Relaxed point defects in ZrGe2O6 (C2/c)

Each is one defect in a periodic cell, named by the atoms that it adds and removes. Nearby atoms may have rearranged, and its site needn't be the most stable one. Unless it was free, the lattice is the bulk crystal's, which may come from another functional.

One O vacancy (Ge16O47Zr8), relaxed in r2SCAN:
71
Lattice="-10.2402 0 -0.0225 -1.8911 9.357 5.3336 0 18.7139 0" pbc="T T T"
O -6.512 9.285 0.104
O -6.53 18.518 0.098
O -1.474 4.808 0.312
O -1.44 14.174 0.265
O -9.262 8.806 0.621
O -9.291 18.146 0.636
O -4.195 4.091 0.71
O -4.15 13.493 0.728
O -9.208 11.718 1.038
O -9.194 2.279 1.166
Ge -8.63 13.37 1.156
Zr -5.637 5.678 1.336
O -4.106 6.93 1.253
Ge -7.618 8.591 1.251
Ge -3.511 8.559 1.298
Zr -10.676 10.404 1.272
O -4.121 16.346 1.258
Ge -7.657 17.903 1.281
Ge -3.542 17.976 1.294
Zr -0.474 19.742 1.293
Ge -8.722 3.93 1.409
Ge -2.552 3.926 1.363
O -7.148 6.94 1.448
O -1.957 11.655 1.446
Ge -2.501 13.298 1.354
Zr -5.609 15.056 1.391
O -1.988 21.004 1.442
O -7.192 16.256 1.543
O -1.863 8.752 1.937
O -1.893 18.137 1.936
O -7.068 4.117 2.026
O -7.024 13.437 1.983
O -4.56 9.502 2.325
O -4.572 18.918 2.338
O -9.72 14.038 2.389
O -9.825 23.254 2.634
O -7.449 9.406 2.773
O -7.473 18.784 2.767
O -2.393 13.96 2.959
O -2.452 23.299 2.977
O -10.187 9.84 3.281
O -10.226 19.27 3.293
O -5.127 14.592 3.402
O -5.182 23.967 3.383
O -10.155 16.407 3.817
Ge -4.468 10.113 3.946
O -5.033 11.75 3.893
Ge -8.581 19.469 3.923
Zr -1.431 8.287 3.978
Ge -8.555 10.058 3.952
Zr -6.578 12.978 4.003
Ge -9.639 14.758 3.98
Ge -3.482 14.803 4.034
Zr -1.416 17.684 3.961
Ge -4.479 19.48 3.978
O -5.072 21.108 3.96
Ge -3.546 24.203 4.002
O -2.951 16.451 4.106
Zr -6.585 22.376 4.054
O -10.38 25.519 4.075
O -3.057 25.861 4.072
O -8.08 11.703 4.188
O -8.114 21.118 4.158
Ge -9.784 23.885 4.283
O -2.824 9.929 4.599
O -8 14.567 4.645
O -2.828 19.304 4.615
O -8.038 23.911 4.737
O -5.533 9.227 5.005
O -5.504 18.513 5.003
O -10.722 14.062 5.178
